Relaxed crystal structures

La2GaN3 (C2/c), relaxed in r2SCAN+rVV10:
{"group": "C2/c", "cell": {"a": 5.678, "b": 10.905, "c": 11.972, "beta": 86.43}, "sites": [["La", "8f", 0.7401, 0.3948, 0.0748], ["La", "8f", 0.7384, 0.7069, 0.1513], ["Ga", "8f", 0.7305, 1.0015, 0.1626], ["N", "8f", 0.6751, 0.1773, 0.13], ["N", "8f", 0.7812, 0.8995, 0.0284], ["N", "4e", 0, 1.0067, 0.25], ["N", "4e", 0.5, 0.9008, 0.25]]}

Ac2GaN3 (C2/c), relaxed in r2SCAN+rVV10:
{"group": "C2/c", "cell": {"a": 5.821, "b": 11.235, "c": 12.364, "beta": 86.83}, "sites": [["Ac", "8f", 0.7408, 0.396, 0.0744], ["Ac", "8f", 0.7379, 0.7057, 0.1522], ["Ga", "8f", 0.7319, 1.0005, 0.1643], ["N", "8f", 0.6792, 0.1727, 0.1321], ["N", "8f", 0.7792, 0.9008, 0.0326], ["N", "4e", 0, 1.0013, 0.25], ["N", "4e", 0.5, 0.9064, 0.25]]}

Ac4Ga2AsN5 (C2/c), relaxed in r2SCAN+rVV10:
{"group": "C2/c", "cell": {"a": 6.512, "b": 11.282, "c": 12.662, "beta": 88.26}, "sites": [["Ac", "8f", 0.7047, 0.3894, 0.0677], ["Ac", "8f", 0.763, 0.6919, 0.1466], ["Ga", "8f", 0.7685, 0.0081, 0.1557], ["N", "8f", 0.669, 0.169, 0.1213], ["N", "8f", 0.82, 0.8996, 0.0332], ["N", "4e", 0, 0.0267, 0.25], ["As", "4e", 0.5, 0.9001, 0.25]]}

YAcGaN3 (C2/c), relaxed in r2SCAN+rVV10:
{"group": "C2/c", "cell": {"a": 5.734, "b": 10.763, "c": 11.794, "beta": 88.5}, "sites": [["Y", "8f", 0.7111, 0.3945, 0.0727], ["Ac", "8f", 0.7326, 0.7125, 0.1533], ["Ga", "8f", 0.7302, 1.007, 0.1593], ["N", "8f", 0.6934, 0.1838, 0.1207], ["N", "8f", 0.7956, 0.9082, 0.0244], ["N", "4e", 0, 0.9839, 0.25], ["N", "4e", 0.5, 0.915, 0.25]]}

LaYGaN3 (C2/c), relaxed in r2SCAN+rVV10:
{"group": "C2/c", "cell": {"a": 5.645, "b": 10.631, "c": 11.568, "beta": 87.75}, "sites": [["Y", "8f", 0.7168, 0.3934, 0.0747], ["La", "8f", 0.7349, 0.7115, 0.1525], ["Ga", "8f", 0.7275, 1.0054, 0.1595], ["N", "8f", 0.6841, 0.1834, 0.1239], ["N", "8f", 0.7932, 0.9041, 0.0226], ["N", "4e", 0, 0.9899, 0.25], ["N", "4e", 0.5, 0.9059, 0.25]]}

Ac16Ga8AsN23 (P2), relaxed in r2SCAN+rVV10:
{"group": "P2", "cell": {"a": 5.912, "b": 11.314, "c": 12.511, "beta": 87.24}, "sites": [["Ac", "2e", 0.747, 0.396, 0.8236], ["Ac", "2e", 0.2276, 0.8934, 0.8062], ["Ac", "2e", 0.7344, 0.6015, 0.3257], ["Ac", "2e", 0.2389, 0.1091, 0.3308], ["Ac", "2e", 0.7477, 0.6947, 0.8985], ["Ac", "2e", 0.2483, 0.2048, 0.8998], ["Ac", "2e", 0.74, 0.2971, 0.4012], ["Ac", "2e", 0.2386, 0.7953, 0.4035], ["Ga", "2e", 0.7684, 0.0175, 0.9002], ["Ga", "2e", 0.2334, 0.4993, 0.9132], ["Ga", "2e", 0.7311, 1.0038, 0.4176], ["Ga", "2e", 0.2316, 0.5011, 0.4155], ["N", "2e", 0.6914, 0.1826, 0.8698], ["N", "2e", 0.174, 0.6686, 0.8778], ["N", "2e", 0.6763, 0.8298, 0.3873], ["N", "2e", 0.1749, 0.3305, 0.3833], ["N", "2e", 0.803, 0.9074, 0.7751], ["N", "2e", 0.2759, 0.4017, 0.7816], ["N", "2e", 0.773, 0.1011, 0.2862], ["N", "2e", 0.2872, 0.6013, 0.287], ["N", "1a", 0, 0.0389, 0], ["N", "1c", 0.5, 0.5021, 0], ["N", "1b", 0, 1.004, 0.5], ["N", "1d", 0.5, 0.4976, 0.5], ["As", "1c", 0.5, 0.9057, 0], ["N", "1a", 0, 0.4106, 0], ["N", "1d", 0.5, 0.0956, 0.5], ["N", "1b", 0, 0.5937, 0.5]]}

LaAcGaN3 (C2/c), relaxed in r2SCAN+rVV10:
{"group": "C2/c", "cell": {"a": 5.753, "b": 11.06, "c": 12.16, "beta": 87.08}, "sites": [["La", "8f", 0.737, 0.3962, 0.0743], ["Ac", "8f", 0.7362, 0.708, 0.152], ["Ga", "8f", 0.7322, 1.0033, 0.1621], ["N", "8f", 0.6867, 0.1782, 0.1277], ["N", "8f", 0.7808, 0.904, 0.0294], ["N", "4e", 0, 0.9978, 0.25], ["N", "4e", 0.5, 0.9095, 0.25]]}

Ac2GaN3 (P21/c), relaxed in r2SCAN+rVV10:
{"group": "P2_1/c", "cell": {"a": 6.148, "b": 12.27, "c": 5.986, "beta": 113.94}, "sites": [["Ac", "4e", 0.0822, 0.1507, 0.0161], ["Ac", "4e", 0.289, 0.5756, 0.129], ["Ga", "4e", 0.4976, 0.6647, 0.7326], ["N", "4e", 0.1555, 0.1362, 0.6222], ["N", "4e", 0.2988, 0.53, 0.6783], ["N", "4e", 0.3808, 0.7411, 0.4227]]}

Ac2GaN3 (Cmcm), relaxed in r2SCAN+rVV10:
{"group": "Cmcm", "cell": {"a": 9.674, "b": 6.838, "c": 5.985}, "sites": [["Ac", "8g", 0.1713, 0.6557, 0.25], ["Ga", "4c", 0, 0.0933, 0.25], ["N", "4c", 0, 0.375, 0.25], ["N", "8e", 0.1499, 0, 0]]}
